Relaxed surfaces of Zr2ON2 (C2/m)

Miller indices refer to the conventional cell with roughly a = 13.8 Å, b = 3.3 Å, c = 8.3 Å, beta = 100.5°. A slab's termination, or an adsorbate's site, needn't be the most stable one. Unless it was free, the lattice is the bulk crystal's, which may come from another functional.

A (20-1) slab (12 N, 6 O and 12 Zr atoms), relaxed in r2SCAN+rVV10:
30
Lattice="3.2906 0 0 1.6453 9.6952 0 0 0 25.3906" pbc="T T F"
N 3.291 3.882 7.52
N 1.645 7.118 7.643
Zr 1.645 4.944 8.182
O 1.645 0.74 8.419
Zr 3.291 8.029 8.432
Zr 3.291 2.146 8.695
N 1.645 3.353 9.694
O 3.291 6.105 9.748
N 1.645 8.67 10.088
O 3.291 1.527 10.916
Zr 1.645 0.027 11.116
Zr 1.645 6.84 11.229
Zr 3.291 3.699 11.323
N 1.645 4.881 12.013
N 3.291 7.694 12.194
N 1.645 0.43 13.196
N 3.291 3.244 13.377
Zr 1.645 4.425 14.067
Zr 3.291 1.284 14.161
Zr 3.291 8.098 14.275
O 1.645 6.598 14.475
N 1.645 9.15 15.302
O 1.645 2.019 15.642
N 3.291 4.772 15.697
Zr 1.645 5.979 16.695
Zr 1.645 0.096 16.959
O 3.291 7.385 16.971
Zr 3.291 3.181 17.209
N 3.291 1.007 17.748
N 1.645 4.243 17.87

A (001) slab (12 N, 6 O and 12 Zr atoms), relaxed in r2SCAN+rVV10:
30
Lattice="3.2906 0 0 -1.6453 6.8142 0 0 0 33.1079" pbc="T T F"
O 0 5.692 7.451
Zr 1.645 5.765 8.535
N 0 0.72 9.574
N 0 5.151 10.206
Zr 1.645 0.597 10.791
Zr 1.645 4.44 11.553
N 1.645 2.361 11.986
O 1.645 6.669 12.435
N 0 4.326 12.941
Zr 0 2.352 13.436
Zr 0 6.08 14.086
N 1.645 1.338 14.696
N 1.645 5.849 15.306
O 0 3.394 15.687
Zr 0 1.113 16.346
Zr 1.645 4.23 16.761
O 1.645 1.949 17.421
N 1.645 6.309 17.802
N 0 4.005 18.412
Zr 0 6.077 19.022
Zr 1.645 2.991 19.672
N 1.645 1.017 20.166
O 1.645 5.488 20.673
N 0 2.982 21.122
Zr 0 0.903 21.555
Zr 0 4.746 22.317
N 1.645 0.192 22.902
N 1.645 4.623 23.533
Zr 1.645 6.392 24.573
O 0 6.466 25.657

A (401) slab (24 N, 12 O and 24 Zr atoms), relaxed in r2SCAN+rVV10 with the first 26 atoms held:
60
Lattice="3.2906 0 0 -1.6453 18.8943 0 0 0 26.4303" pbc="T T F"
N 0 2.85 11.15
N 0 18.263 11.164
Zr 1.645 4.528 11.492
Zr 1.645 17.077 11.563
Zr 1.645 1.431 11.741
Zr 0 10.426 11.772
O 0 15.376 11.756
Zr 1.645 13.674 11.95
Zr 0 7.329 12.02
N 0 12.488 12.348
N 1.645 9.006 12.363
N 1.645 6.212 12.761
O 0 0.887 13.095
O 1.645 3.282 13.335
N 1.645 16.851 13.669
N 0 10.575 14.082
N 1.645 14.057 14.067
Zr 0 15.734 14.41
Zr 1.645 9.389 14.48
Zr 0 2.738 14.69
O 0 7.688 14.674
Zr 0 12.637 14.658
Zr 1.645 5.986 14.868
Zr 1.645 18.535 14.938
N 1.645 1.319 15.281
N 0 4.8 15.266
N 0 13.428 7.787
O 0 0.073 7.886
N 1.645 7.195 8.084
N 0 10.431 8.201
Zr 1.645 12.304 8.39
O 1.645 4.17 8.84
Zr 0 6.257 8.775
Zr 1.645 9.25 8.806
Zr 0 18.323 8.882
Zr 0 2.607 9.123
Zr 0 14.928 9.206
N 1.645 16.595 9.348
N 1.645 1.442 9.569
N 1.645 13.773 9.878
O 0 8.273 10.106
O 1.645 10.847 10.438
N 0 5.618 10.749
N 0 17.446 15.681
O 1.645 12.217 15.993
O 0 14.791 16.325
N 1.645 9.29 16.552
N 0 2.727 16.861
N 1.645 6.468 17.083
Zr 0 8.135 17.224
Zr 1.645 1.562 17.308
Zr 0 4.74 17.548
O 0 -0.001 17.59
Zr 1.645 13.813 17.625
Zr 0 16.806 17.655
Zr 1.645 10.76 18.041
N 0 12.632 18.229
N 1.645 15.868 18.347
O 1.645 4.096 18.544
N 0 9.635 18.644
